Relaxed structures: P63/mmc Ta2GaC(0001) on P63/mmc Ta2AlC(0001)

1 cell of Ta2GaC(0001) on 1 of Ta2AlC(0001), with [1-210] along [11-20]; the film is strained by −0.9% and −0.9% in the plane and +0.9% along its normal. The learned potential PET-MAD placed the film on the substrate, for up to three pairs of terminations. DFT then relaxed up to 6 Å on each side of the interface, with the rest of the substrate held and the rest of the film rigid, and the same atoms of each slab alone.

The interface (2 Al, 4 C, 2 Ga and 8 Ta atoms), relaxed in r2SCAN+rVV10:
16
Lattice="3.0678 0 0 -1.5339 2.6568 0 0 0 40.32" pbc="T T F"
Al 0 1.766 7.344
Ta 1.533 0.887 9.569
C 0.001 0 10.821
Ta 0 1.771 12.089
Al 1.534 0.886 14.308
Ta -0.007 1.774 16.537
C 3.065 0 17.802
Ta 1.542 0.879 19.049
Ta -0.015 1.778 21.498
C 3.062 0.001 22.742
Ta 1.531 0.885 24.002
Ga -0.005 1.771 26.176
Ta 1.526 0.888 28.342
C 3.061 0.003 29.614
Ta -0.008 1.775 30.865
Ga 1.53 0.887 33.009

The slab of P63/mmc Ta2AlC(0001) alone (2 Al, 2 C and 4 Ta atoms), relaxed in r2SCAN+rVV10:
8
Lattice="3.0678 0 0 -1.5339 2.6568 0 0 0 25.6" pbc="T T F"
Al 0 1.766 6.948
Ta 1.533 0.887 9.173
C 0.001 0 10.425
Ta 0 1.771 11.693
Al 1.534 0.886 13.912
Ta -0.012 1.778 16.149
C 0 0 17.416
Ta 1.55 0.876 18.626

The strained slab of P63/mmc Ta2GaC(0001) alone (2 C, 2 Ga and 4 Ta atoms), relaxed in r2SCAN+rVV10:
8
Lattice="3.0678 0 0 -1.5339 2.6568 0 0 0 25.6" pbc="T T F"
Ta -0.01 1.765 7.088
C 1.537 2.643 8.286
Ta 1.546 0.867 9.551
Ga 0.004 1.756 11.728
Ta 1.535 0.873 13.894
C 1.537 2.646 15.167
Ta 0.001 1.76 16.418
Ga 1.539 0.873 18.561
